Relaxed structures from a DFT study of interstitial H in amorphous In-Ga-Zn oxide (In:Ga:Zn = 2:3:1)

They can include metastable forms and reference structures, such as a clean host or a free molecule. Learned potentials proposed many of the starting structures, and made any amorphous part.

A periodic cell (Ga36HIn24O102Zn12, charge +1), relaxed in HSE06:
175
Lattice="12.9819 0 0 0 12.9819 0 0 0 12.9819" pbc="T T T"
In 10.648 0.108 0.039
O 10.538 10.78 0
O 0.317 9.473 0.144
Ga 8.539 4.909 0.476
Ga 2.861 3.189 0.571
O 7.047 3.882 0.811
O 3.612 9.034 0.757
O 2.026 11.76 0.764
O 7.024 10.834 0.878
Ga 8.847 10.627 0.951
In 1.211 0.661 1.147
Ga 0.363 6.056 1.07
O 6.571 7.92 1.051
O 12.976 2.376 1.168
O 10.095 4.247 1.225
O 1.764 4.625 1.151
O 11.737 7.19 1.164
Ga 3.234 5.783 1.335
In 11.426 9.216 1.263
In 6.777 12.874 1.298
O 4.271 4.156 1.394
O 9.314 8.867 1.382
Zn 1.73 9.062 1.493
In 3.878 11.027 1.475
Ga 4.975 8.292 1.84
O 10.367 1.096 1.924
O 2.821 1.838 1.947
O 1.654 7.171 1.87
O 4.857 12.689 2.141
Ga 5.846 3.928 2.223
Ga 8.009 7.853 2.207
Ga 9.903 2.83 2.392
O 8.512 6.065 2.413
O 4.275 6.761 2.512
Ga 12.866 3.404 2.633
O 12.559 5.197 2.573
In 10.659 6.153 2.6
O 9.702 11.195 2.58
O 5.036 9.781 2.906
O 12.604 9.938 2.921
O 7.952 0.358 3.005
Ga 4.207 1.208 2.962
O 5.719 2.269 3.101
O 2.488 10.287 3.1
Ga 9.757 12.896 3.191
O 0.842 12.961 3.154
O 8.364 3.111 3.421
Ga 0.932 11.156 3.496
O 6.188 5.046 3.603
O 11.256 3.091 3.658
Zn 1.601 7.114 3.813
O 7.936 8.721 3.828
O 10.766 7.927 3.901
O 0.968 2.894 4.038
Ga 7.175 1.631 4.093
Ga 7.987 4.854 4.098
Zn 9.397 9.959 4.062
O 2.418 5.454 4.344
Ga 1.534 1.189 4.391
Ga 3.96 9.76 4.401
In 4.428 6.171 4.505
Ga 12.107 9.058 4.543
O 3.374 1.035 4.607
O 9.828 5.392 4.581
O 10.588 0.107 4.831
O 3.289 8.079 4.816
O 6.028 0.204 4.862
O 0.476 8.002 5.121
Ga 11.098 4.162 5.161
Ga 1.308 4.325 5.195
O 0.617 10.981 5.324
O 6.067 7.261 5.397
O 10.896 10.212 5.394
Zn 9.951 7.176 5.505
Ga 7.125 8.76 5.496
O 5.672 10.045 5.534
O 12.623 4.99 5.749
O 8.191 10.749 5.72
Ga 6.637 11.698 5.721
Zn 12.039 12.066 5.729
O 7.83 1.904 5.84
O 0.866 0.5 5.967
O 7.492 4.676 5.959
O 3.154 10.592 6.019
In 4.719 0.932 6.334
In 9.732 1.313 6.254
O 4.605 5.242 6.397
In 2.049 8.533 6.433
Ga 1.885 11.934 6.493
O 10.514 3.186 6.603
O 1.993 3.469 6.64
Ga 6.323 5.936 6.613
O 8.519 8.021 6.568
Ga 7.242 3.178 7.09
In 9.763 10.778 7.117
O 10.885 7.18 7.26
O 5.796 12.189 7.328
O 3.061 0.333 7.412
O 5.534 2.469 7.439
O 1.769 6.447 7.389
In 4.722 10.223 7.518
In 12.674 6.276 7.578
O 9.457 12.817 7.625
In 1.398 1.81 7.698
In 3.157 4.88 7.776
O 11.724 11.453 7.835
O 12.306 1.549 7.939
O 3.667 8.458 8.016
O 0.734 8.883 8.032
Ga 9.387 7.736 8.203
Ga 11.407 3.148 8.26
O 6.543 6.291 8.332
O 1.447 11.62 8.274
O 6.366 9.226 8.354
O 8.014 3.587 8.643
Ga 0.095 10.461 8.68
O 12.275 4.614 8.815
O 9.489 9.563 8.84
In 11.028 0.206 8.979
O 2.994 3.317 9.094
In 2.148 7.617 9.225
Zn 4.823 2.596 9.265
In 5.343 7.651 9.332
O 4.103 11.233 9.251
Zn 5.724 12.497 9.269
Ga 2.733 12.676 9.284
O 10.327 2.192 9.376
Zn 7.58 9.871 9.606
O 1.626 1.175 9.676
O 3.695 6.145 9.659
O 9.05 6.671 9.662
In 7.426 5.136 9.836
O 0.262 6.802 9.753
O 4.46 0.793 10.043
O 7.044 11.668 10.397
O 12.542 10.314 10.476
O 5.665 3.876 10.552
O 10.04 12.211 10.587
Ga 2.141 2.697 10.707
Ga 12.867 5.176 10.672
Ga 9.39 2.641 10.844
O 7.899 1.51 10.861
O 2.251 8.895 10.939
In 10.275 10.085 10.933
Ga 3.65 10.412 10.874
O 6.148 6.468 10.996
O 4.995 9.072 11.008
O 2.387 11.832 10.991
O 0.474 3.475 11.084
Ga 8.306 12.757 11.13
Ga 4.388 5.208 11.205
O 11.034 5.154 11.342
Ga 9.954 6.72 11.268
O 10.993 8.198 11.353
O 8.088 9.357 11.432
O 8.419 4.058 11.543
In 0.108 8.17 11.457
O 3.312 3.757 11.772
In 6.637 2.776 12.026
Zn 6.384 10.411 12.037
In 3.987 0.34 12.063
O 10.584 1.987 12.099
Zn 3.668 8.036 12.078
In 0.713 11.299 12.087
O 0.457 6.236 12.21
Zn 7.184 7.644 12.166
Zn 12.406 2.463 12.309
H 11 4.853 12.263
O 4.609 11.349 12.348
O 2.352 1.583 12.407
O 3.861 6.292 12.636
O 8.756 6.521 12.623
O 12.672 0.014 12.686
O 5.741 1.167 12.926
O 8.583 12.665 12.977

A periodic cell (Ga36HIn24O102Zn12, charge -1), relaxed in r2SCAN:
175
Lattice="12.9819 0 0 0 12.9819 0 0 0 12.9819" pbc="T T T"
Ga 8.888 4.445 0.05
O 10.346 10.777 0.057
O 0.412 9.483 0.256
O 12.613 12.446 0.339
O 10.056 3.043 0.418
Ga 2.883 3.147 0.544
O 2.368 12.073 0.623
O 7.168 3.823 0.66
O 3.58 9.025 0.77
O 7.163 10.983 0.847
O 12.853 2.47 1.014
Ga 0.281 6.248 1.034
O 6.574 8.007 1.068
In 1.084 0.747 1.152
Ga 8.844 10.481 1.194
In 6.87 0.048 1.274
O 4.318 4.129 1.327
O 1.717 4.492 1.277
O 11.79 7.419 1.28
H 10.013 5.083 1.412
Ga 3.186 5.728 1.399
In 11.477 9.441 1.361
O 9.301 8.724 1.461
In 3.969 11.023 1.486
Zn 1.77 9.015 1.657
Ga 4.931 8.252 1.822
O 2.855 1.814 1.934
O 1.708 7.113 1.905
O 10.555 0.869 1.993
Ga 5.957 3.898 2.088
Ga 10.053 2.659 2.232
O 4.996 12.642 2.201
Ga 0.142 3.607 2.412
Ga 7.876 7.959 2.393
O 4.352 6.681 2.484
In 10.548 6.363 2.611
O 12.668 5.426 2.664
O 9.85 11.048 2.722
Ga 4.282 1.192 2.9
O 5.888 2.156 2.892
O 8.381 6.301 2.874
O 5.066 9.741 2.896
O 8.089 0.281 3.048
O 12.649 9.949 3.062
O 2.506 10.342 3.085
O 0.898 12.972 3.176
O 8.518 3.102 3.327
Ga 9.887 12.788 3.302
O 11.403 3.215 3.37
O 6.166 4.844 3.62
Ga 0.956 11.192 3.585
Zn 1.071 6.724 3.761
O 1.018 2.906 3.943
O 7.834 9.041 3.873
Ga 7.318 1.644 4.033
O 10.705 8.051 4.033
Ga 8.02 4.864 4.056
O 2.421 5.458 4.306
Zn 9.49 9.903 4.292
Ga 1.594 1.218 4.378
Ga 4.033 9.799 4.422
In 4.407 6.205 4.498
O 3.449 1.068 4.569
O 9.937 5.358 4.59
Ga 12.12 9.107 4.701
O 6.136 0.255 4.889
O 3.391 8.136 4.857
O 10.606 0.091 4.987
Ga 11.239 4.121 4.962
Ga 1.398 4.252 5.172
O 0.424 7.901 5.161
O 6.093 7.322 5.309
O 0.628 10.969 5.41
Zn 9.915 7.06 5.542
Ga 7.129 8.84 5.578
O 5.699 10.144 5.553
O 10.95 10.246 5.607
O 12.729 4.988 5.652
O 7.892 1.984 5.822
Ga 6.722 11.763 5.8
O 7.529 4.765 5.943
O 8.229 10.742 5.946
Zn 12.097 12.135 5.916
O 0.916 0.53 5.97
O 3.2 10.675 5.994
In 4.733 0.937 6.311
O 10.707 3.159 6.433
O 4.658 5.304 6.4
In 2.073 8.502 6.384
In 9.762 1.332 6.454
Ga 1.921 11.961 6.53
O 2.158 3.404 6.563
Ga 6.381 6.068 6.585
O 8.431 7.853 6.578
Ga 7.095 3.248 6.928
O 10.886 7.199 7.252
In 9.83 10.906 7.341
O 3.094 0.363 7.442
O 5.454 2.533 7.428
O 1.812 6.447 7.36
O 5.833 12.269 7.384
In 12.705 6.323 7.49
In 4.718 10.283 7.522
In 1.462 1.858 7.766
In 3.201 4.874 7.78
O 9.491 12.891 7.868
O 12.385 1.564 8.026
O 3.64 8.503 8.029
O 0.716 8.895 7.979
O 11.8 11.57 7.99
Ga 11.521 3.191 8.13
Ga 9.371 7.706 8.199
O 6.477 6.31 8.345
O 6.357 9.196 8.273
O 1.541 11.575 8.303
O 7.836 3.705 8.528
O 12.399 4.63 8.687
Ga 0.14 10.473 8.741
O 9.441 9.491 8.872
O 10.171 2.269 8.982
O 2.867 3.281 9.081
In 2.103 7.625 9.22
Zn 4.7 2.566 9.298
In 5.267 7.674 9.329
O 4.168 11.25 9.278
Ga 2.784 12.694 9.316
In 11.162 0.349 9.368
Zn 5.762 12.584 9.351
O 9.044 6.619 9.64
Zn 7.514 9.819 9.59
O 1.594 1.118 9.733
O 3.649 6.125 9.654
O 0.21 6.848 9.738
Ga 8.653 2.656 9.788
In 7.342 5.274 9.92
O 4.39 0.784 10.109
O 7.511 1.327 10.353
O 6.999 11.562 10.431
O 5.599 3.874 10.503
O 12.607 10.276 10.546
O 9.86 11.977 10.517
Ga 12.789 5.217 10.656
Ga 1.983 2.685 10.767
O 2.235 8.906 10.938
Ga 3.703 10.385 10.871
O 4.954 8.992 10.999
In 10.08 9.955 11.025
O 2.413 11.787 10.981
Ga 8.258 12.757 11.046
O 0.378 3.531 11.097
O 6.031 6.466 11.068
O 8.332 3.799 11.222
Ga 4.332 5.208 11.231
Ga 10.066 6.531 11.231
O 11.273 1.209 11.327
O 11.084 5.038 11.335
O 10.947 8.137 11.394
O 7.984 9.204 11.426
In 0.074 8.244 11.462
O 3.245 3.764 11.75
In 6.565 2.666 11.943
Zn 3.584 8.009 12.094
Zn 6.438 10.363 12.074
In 3.807 0.231 12.194
Zn 11.85 2.874 12.242
O 0.506 6.325 12.22
In 0.816 11.269 12.17
Zn 7.231 7.495 12.265
O 4.689 11.26 12.341
O 2.235 1.624 12.412
O 8.708 6.206 12.441
O 3.749 6.268 12.674
O 8.514 0.216 12.82
O 5.608 1.157 12.916
In 10.664 0.101 12.973

A periodic cell (Ga36HIn24O102Zn12, charge -1), relaxed in HSE06:
175
Lattice="12.9819 0 0 0 12.9819 0 0 0 12.9819" pbc="T T T"
In 10.699 0.051 0.027
Ga 8.874 4.452 0.009
O 10.353 10.768 0.069
O 0.411 9.476 0.242
O 10.073 3.095 0.404
O 12.644 12.396 0.405
Ga 2.881 3.144 0.542
O 7.168 3.813 0.645
O 2.394 12.074 0.609
O 3.612 9.028 0.773
O 7.168 10.988 0.856
O 12.879 2.446 1.04
Ga 0.259 6.26 1.026
O 6.576 8.001 1.094
In 1.112 0.731 1.16
Ga 8.848 10.496 1.211
In 6.879 0.048 1.26
O 4.323 4.131 1.303
O 1.726 4.488 1.27
O 11.779 7.425 1.308
Ga 3.18 5.726 1.364
In 11.484 9.438 1.361
H 10.042 5.043 1.498
O 9.306 8.747 1.47
In 3.976 11.025 1.482
Zn 1.787 9.004 1.623
Ga 4.939 8.254 1.845
O 2.869 1.809 1.927
O 1.696 7.109 1.88
O 10.541 0.903 1.977
Ga 5.954 3.889 2.072
Ga 10.049 2.7 2.219
O 5.001 12.646 2.178
Ga 0.139 3.598 2.425
Ga 7.901 7.968 2.398
O 4.31 6.692 2.482
O 12.67 5.415 2.647
In 10.539 6.356 2.628
O 9.826 11.072 2.737
Ga 4.289 1.187 2.901
O 5.884 2.158 2.89
O 8.378 6.313 2.892
O 5.054 9.747 2.918
O 8.089 0.293 3.025
O 12.612 9.981 3.066
O 2.495 10.326 3.058
O 0.942 12.964 3.178
O 8.506 3.107 3.314
Ga 9.89 12.815 3.281
O 11.389 3.221 3.391
O 6.152 4.85 3.589
Ga 0.958 11.182 3.578
Zn 1.024 6.705 3.727
O 7.843 9.03 3.897
Ga 7.312 1.634 4.02
O 1.018 2.907 3.951
Ga 7.996 4.859 4.045
O 10.7 8.016 4.038
O 2.37 5.471 4.337
Ga 1.607 1.222 4.378
Ga 4.008 9.82 4.423
Zn 9.43 10.019 4.368
In 4.349 6.187 4.478
O 3.46 1.092 4.569
O 9.89 5.343 4.626
Ga 12.085 9.093 4.674
O 10.676 0.095 4.938
O 6.129 0.245 4.887
O 3.41 8.158 4.898
Ga 11.194 4.117 4.988
O 0.424 7.924 5.113
Ga 1.349 4.255 5.189
O 6.068 7.207 5.295
O 0.689 10.972 5.405
Zn 9.903 7.066 5.549
Ga 7.07 8.712 5.533
O 5.785 10.097 5.591
O 10.975 10.24 5.633
O 12.682 4.993 5.662
O 7.933 1.933 5.799
Ga 6.743 11.759 5.799
O 7.465 4.692 5.928
O 3.305 10.78 5.946
O 8.372 10.995 5.89
Zn 12.126 12.085 5.911
O 0.942 0.534 5.968
In 4.739 0.907 6.303
In 9.813 1.295 6.377
O 4.554 5.256 6.373
In 2.042 8.437 6.378
O 10.678 3.149 6.474
Ga 1.959 11.972 6.514
O 2.076 3.422 6.599
Ga 6.277 5.937 6.573
O 8.435 7.929 6.564
Ga 7.141 3.169 6.929
O 10.856 7.184 7.277
O 3.106 0.385 7.448
O 5.497 2.476 7.423
O 1.765 6.449 7.37
In 9.852 10.969 7.375
O 5.841 12.245 7.378
In 12.665 6.306 7.525
In 4.728 10.264 7.514
In 1.446 1.836 7.76
In 3.131 4.875 7.793
O 9.578 -0.001 7.897
O 12.377 1.563 8.023
O 3.622 8.5 8.007
O 0.733 8.909 7.972
O 11.82 11.573 8
Ga 11.516 3.186 8.159
Ga 9.347 7.75 8.193
O 6.41 6.268 8.312
O 6.332 9.175 8.312
O 1.563 11.584 8.281
O 7.878 3.683 8.514
O 12.422 4.618 8.692
Ga 0.167 10.486 8.739
O 9.418 9.531 8.861
O 2.874 3.285 9.085
O 10.286 2.348 9.217
In 2.092 7.646 9.218
Zn 4.694 2.551 9.274
In 5.248 7.661 9.323
O 4.161 11.236 9.262
Zn 5.748 12.555 9.344
Ga 2.787 12.696 9.314
In 11.189 0.374 9.398
O 3.626 6.133 9.643
O 8.979 6.673 9.635
Zn 7.497 9.831 9.601
O 1.602 1.127 9.723
O 0.213 6.855 9.739
Ga 8.677 2.683 9.814
In 7.316 5.272 9.872
O 4.392 0.769 10.108
O 7.556 1.356 10.401
O 7.01 11.583 10.438
O 5.587 3.87 10.487
O 12.66 10.282 10.543
O 9.86 11.971 10.502
Ga 12.764 5.223 10.661
Ga 1.979 2.687 10.765
O 2.243 8.898 10.936
Ga 3.702 10.383 10.86
O 6.033 6.462 11.043
O 4.949 8.99 10.983
In 10.036 9.966 11.04
O 2.413 11.783 10.976
O 0.377 3.544 11.11
Ga 8.277 12.767 11.058
O 8.291 3.852 11.208
Ga 4.311 5.199 11.207
Ga 10.035 6.568 11.209
O 11.047 5.087 11.275
O 11.4 1.099 11.388
O 10.934 8.168 11.356
In 0.06 8.255 11.445
O 7.976 9.214 11.436
O 3.24 3.758 11.745
In 6.546 2.682 11.93
Zn 3.604 8.017 12.092
Zn 6.441 10.385 12.081
In 3.816 0.227 12.186
O 0.461 6.339 12.216
In 0.824 11.268 12.172
Zn 11.9 2.804 12.257
Zn 7.22 7.48 12.272
O 4.684 11.258 12.331
O 2.249 1.619 12.409
O 8.733 6.231 12.479
O 3.744 6.264 12.648
O 8.553 0.172 12.835
O 5.632 1.145 12.89

A periodic cell (Ga36HIn24O102Zn12, charge -1), relaxed in r2SCAN:
175
Lattice="12.9819 0 0 0 12.9819 0 0 0 12.9819" pbc="T T T"
O 10.486 10.765 -0.001
O 0.396 9.476 0.16
Ga 8.637 4.773 0.349
Ga 2.894 3.217 0.547
O 2.208 12.049 0.585
O 3.612 9.029 0.728
O 7.111 3.82 0.827
Ga 0.399 6.047 0.934
Ga 8.816 10.571 0.941
O 6.994 10.806 0.86
In 1.046 0.827 1.058
O 11.778 7.125 1.122
O 6.6 7.893 1.054
O 12.758 2.526 1.217
O 10.177 4.179 1.243
O 1.769 4.618 1.158
In 11.43 9.173 1.163
In 6.755 12.87 1.294
O 4.311 4.175 1.37
Ga 3.24 5.811 1.369
O 9.313 8.81 1.384
In 3.87 11.043 1.424
Zn 1.759 8.992 1.567
Ga 4.99 8.3 1.807
O 10.379 1.07 1.946
O 2.782 1.878 1.942
O 1.669 7.112 1.86
Ga 5.89 3.944 2.226
Ga 8.017 7.789 2.233
O 4.863 12.67 2.189
Ga 9.93 2.785 2.453
O 8.542 6.022 2.488
O 4.322 6.768 2.521
In 10.672 6.137 2.597
O 9.672 11.154 2.559
Ga 12.896 3.476 2.725
O 12.682 5.318 2.707
Ga 4.202 1.229 2.92
O 5.05 9.808 2.865
O 12.601 9.912 2.863
O 7.951 0.347 3.009
O 2.47 10.317 3.01
O 5.737 2.268 3.079
O 0.819 12.961 3.059
Ga 9.746 12.848 3.177
Ga 0.903 11.16 3.441
O 8.39 3.107 3.463
O 6.207 5.039 3.633
O 11.269 3.147 3.711
Zn 1.084 6.667 3.692
O 7.949 8.683 3.843
O 10.787 7.909 3.869
Zn 9.405 9.925 4.028
Ga 7.192 1.63 4.109
O 0.989 2.887 4.104
Ga 8.007 4.867 4.135
Ga 1.553 1.155 4.301
O 2.385 5.434 4.376
Ga 4.012 9.817 4.385
In 4.399 6.238 4.521
Ga 12.146 9.043 4.497
O 3.381 1.052 4.578
O 9.842 5.423 4.653
O 10.652 0.05 4.781
O 6.024 0.224 4.846
O 3.431 8.143 4.838
O 0.451 7.884 5.046
Ga 11.078 4.174 5.236
Ga 1.383 4.274 5.323
O 0.622 10.888 5.27
O 6.173 7.213 5.431
O 10.911 10.163 5.355
Zn 9.996 7.227 5.52
Ga 7.151 8.753 5.526
O 5.725 10.056 5.519
O 8.232 10.81 5.617
Ga 6.671 11.732 5.71
Zn 12.024 11.951 5.716
O 0.84 0.41 5.849
O 12.656 4.938 5.788
O 7.899 1.836 5.86
O 3.233 10.697 5.947
O 7.521 4.615 6.014
In 9.811 1.208 6.249
In 4.74 0.966 6.335
In 2.079 8.328 6.344
O 4.555 5.252 6.363
Ga 1.897 11.889 6.447
O 10.413 3.169 6.619
Ga 6.283 5.84 6.627
O 8.656 8.231 6.61
O 2.014 3.377 6.76
In 9.722 10.625 7.085
Ga 7.39 3.111 7.158
O 10.907 7.143 7.269
O 5.825 12.204 7.322
O 3.041 0.367 7.353
O 1.824 6.374 7.376
O 5.689 2.393 7.503
In 4.733 10.234 7.488
In 1.212 1.673 7.557
In 12.701 6.193 7.618
O 9.41 12.692 7.603
O 12.14 1.435 7.785
O 11.71 11.354 7.785
O 0.844 8.946 7.943
In 3.289 4.661 7.962
O 3.705 8.449 7.99
Ga 11.298 3.076 8.271
O 6.605 6.294 8.325
Ga 9.448 7.701 8.271
O 6.414 9.235 8.302
O 1.379 11.78 8.251
O 8.172 3.571 8.731
Ga 0.145 10.468 8.653
O 12.13 4.551 8.795
O 9.519 9.535 8.913
In 10.974 0.058 8.965
Zn 4.717 2.743 9.224
In 2.136 7.605 9.183
O 4.097 11.293 9.191
Ga 2.79 12.829 9.231
In 5.371 7.671 9.318
Zn 5.728 12.589 9.258
O 10.324 2.031 9.396
O 1.767 1.489 9.548
Zn 7.574 9.865 9.61
O 1.682 4.523 9.716
O 0.156 6.887 9.679
O 3.733 6.293 9.839
O 9.123 6.677 9.755
In 7.484 5.177 9.864
O 4.423 0.873 10.015
H 2.297 5.052 10.246
O 12.564 10.311 10.449
O 7.005 11.648 10.366
O 5.687 3.915 10.575
Ga 12.864 5.105 10.615
O 9.998 12.196 10.636
Ga 9.234 2.607 10.703
O 7.739 1.465 10.761
Ga 3.643 10.454 10.795
Ga 1.811 2.838 10.87
O 2.261 8.983 10.886
O 2.36 11.941 10.887
O 6.214 6.499 11.028
O 4.996 9.098 10.963
In 10.249 10.045 10.958
Ga 8.242 12.744 11.134
Ga 4.507 5.275 11.295
O 0.149 3.397 11.393
Ga 10.135 6.58 11.37
In 0.127 8.197 11.404
O 8.377 4.035 11.523
O 11.166 5.104 11.47
O 11.006 8.205 11.529
O 8.076 9.366 11.452
O 3.3 3.807 11.721
In 6.559 2.728 12.042
Zn 3.637 8.048 12.017
Zn 6.339 10.377 12.015
In 3.815 0.324 12.089
O 0.672 6.296 12.112
In 0.772 11.293 12.089
O 10.271 2.055 12.16
Zn 7.302 7.633 12.189
O 4.592 11.344 12.279
O 2.243 1.686 12.404
Zn 11.661 3.316 12.637
O 3.939 6.35 12.71
O 8.821 6.467 12.671
O 12.609 12.84 12.792
In 10.611 0.178 12.961
O 5.612 1.154 12.954
O 8.524 12.697 12.975

A periodic cell (Ga36HIn24O102Zn12, charge -1), relaxed in HSE06:
175
Lattice="12.9819 0 0 0 12.9819 0 0 0 12.9819" pbc="T T T"
O 0.38 9.48 0.15
Ga 8.648 4.752 0.303
Ga 2.891 3.221 0.562
O 2.175 12.021 0.598
O 3.626 9.04 0.72
O 7.115 3.82 0.804
O 7.008 10.823 0.844
Ga 0.399 6.067 0.936
Ga 8.823 10.572 0.945
In 1.058 0.817 1.054
O 11.779 7.153 1.143
O 6.61 7.908 1.081
O 12.773 2.514 1.21
O 10.16 4.171 1.228
O 1.775 4.633 1.157
In 11.433 9.19 1.177
In 6.754 12.866 1.285
O 4.308 4.169 1.393
Ga 3.248 5.81 1.375
O 9.32 8.821 1.402
In 3.853 11.053 1.425
Zn 1.769 8.997 1.537
Ga 4.99 8.312 1.81
O 10.367 1.084 1.938
O 2.78 1.876 1.944
O 1.666 7.123 1.855
Ga 5.902 3.937 2.216
O 4.858 12.678 2.166
Ga 8.028 7.803 2.256
Ga 9.919 2.799 2.451
O 8.566 6.05 2.523
O 4.306 6.789 2.53
In 10.673 6.15 2.597
O 9.659 11.17 2.564
Ga 12.889 3.474 2.71
O 12.666 5.313 2.678
Ga 4.202 1.23 2.916
O 5.025 9.819 2.873
O 12.569 9.944 2.874
O 7.946 0.358 2.987
O 2.454 10.31 2.999
O 5.737 2.265 3.077
O 0.838 12.969 3.063
Ga 9.741 12.864 3.167
Ga 0.902 11.167 3.437
O 8.383 3.106 3.456
O 6.218 5.041 3.607
O 11.266 3.157 3.692
Zn 1.068 6.678 3.677
O 10.798 7.879 3.891
O 7.949 8.702 3.862
Ga 7.184 1.622 4.099
O 0.985 2.895 4.088
Ga 8.003 4.862 4.136
Zn 9.367 9.986 4.067
Ga 1.561 1.169 4.303
O 2.359 5.454 4.382
Ga 3.997 9.827 4.393
In 4.379 6.247 4.511
Ga 12.127 9.044 4.489
O 3.39 1.063 4.575
O 9.831 5.395 4.678
O 10.639 0.06 4.777
O 6.041 0.202 4.855
O 3.438 8.16 4.878
O 0.462 7.92 5.018
Ga 11.079 4.156 5.233
Ga 1.36 4.281 5.309
O 0.639 10.925 5.268
O 6.162 7.177 5.419
O 10.914 10.163 5.369
Zn 10 7.2 5.532
Ga 7.14 8.701 5.532
O 5.757 10.026 5.543
O 8.271 10.863 5.638
Ga 6.673 11.704 5.724
Zn 12.028 11.956 5.711
O 7.896 1.847 5.842
O 12.641 4.947 5.785
O 0.86 0.437 5.859
O 3.288 10.772 5.922
O 7.489 4.598 6.01
In 9.774 1.192 6.24
In 4.747 0.928 6.328
O 4.524 5.232 6.312
In 2.062 8.27 6.354
Ga 1.909 11.903 6.442
O 10.489 3.096 6.605
Ga 6.242 5.81 6.619
O 8.639 8.196 6.611
O 1.974 3.379 6.74
In 9.745 10.641 7.099
Ga 7.356 3.1 7.151
O 10.923 7.152 7.28
O 5.825 12.179 7.325
O 3.057 0.373 7.362
O 1.801 6.367 7.39
O 5.688 2.342 7.491
In 4.724 10.217 7.493
In 1.256 1.672 7.575
In 12.691 6.168 7.644
O 9.44 12.698 7.604
O 11.721 11.362 7.798
O 12.221 1.425 7.905
In 3.307 4.589 7.928
O 0.865 8.962 7.941
O 3.691 8.443 7.989
O 1.396 11.785 8.244
Ga 11.335 3.048 8.28
O 6.513 6.249 8.326
Ga 9.459 7.706 8.265
O 6.386 9.216 8.331
O 8.124 3.575 8.72
Ga 0.164 10.478 8.654
O 12.112 4.546 8.806
O 9.513 9.538 8.899
In 10.982 0.061 8.97
Zn 4.706 2.754 9.219
In 2.127 7.609 9.186
O 4.093 11.282 9.195
Ga 2.802 12.825 9.24
O 10.276 2.023 9.342
In 5.35 7.664 9.336
Zn 5.73 12.571 9.258
O 1.819 1.506 9.559
Zn 7.569 9.859 9.611
O 1.66 4.548 9.741
O 9.107 6.665 9.728
O 0.159 6.899 9.683
In 7.457 5.176 9.849
O 3.702 6.369 9.939
O 4.441 0.862 10.023
H 2.31 5.096 10.197
O 12.578 10.318 10.447
O 7.016 11.647 10.372
O 5.684 3.918 10.612
Ga 12.883 5.11 10.631
O 10.002 12.177 10.617
Ga 9.231 2.594 10.68
O 7.747 1.453 10.771
Ga 3.635 10.454 10.804
Ga 1.827 2.858 10.875
O 2.258 8.987 10.89
O 2.358 11.941 10.893
O 6.226 6.507 11.02
O 4.995 9.113 10.975
In 10.236 10.037 10.963
Ga 8.259 12.736 11.137
Ga 4.495 5.273 11.308
Ga 10.13 6.57 11.336
O 0.16 3.394 11.394
In 0.115 8.206 11.398
O 8.084 9.365 11.449
O 8.383 4.023 11.495
O 11.176 5.112 11.463
O 11 8.196 11.472
O 3.295 3.811 11.742
In 6.571 2.721 12.033
Zn 3.639 8.031 12.004
Zn 6.332 10.386 12.01
In 3.837 0.338 12.069
O 10.295 2.036 12.112
O 0.653 6.318 12.121
In 0.767 11.296 12.087
Zn 7.307 7.625 12.205
O 4.577 11.363 12.286
O 2.269 1.679 12.413
Zn 11.672 3.297 12.623
O 3.977 6.349 12.74
O 8.829 6.451 12.653
O 12.603 12.829 12.807
O 5.636 1.148 12.942
In 10.617 0.191 12.969
O 10.485 10.75 12.979
O 8.545 12.697 12.971
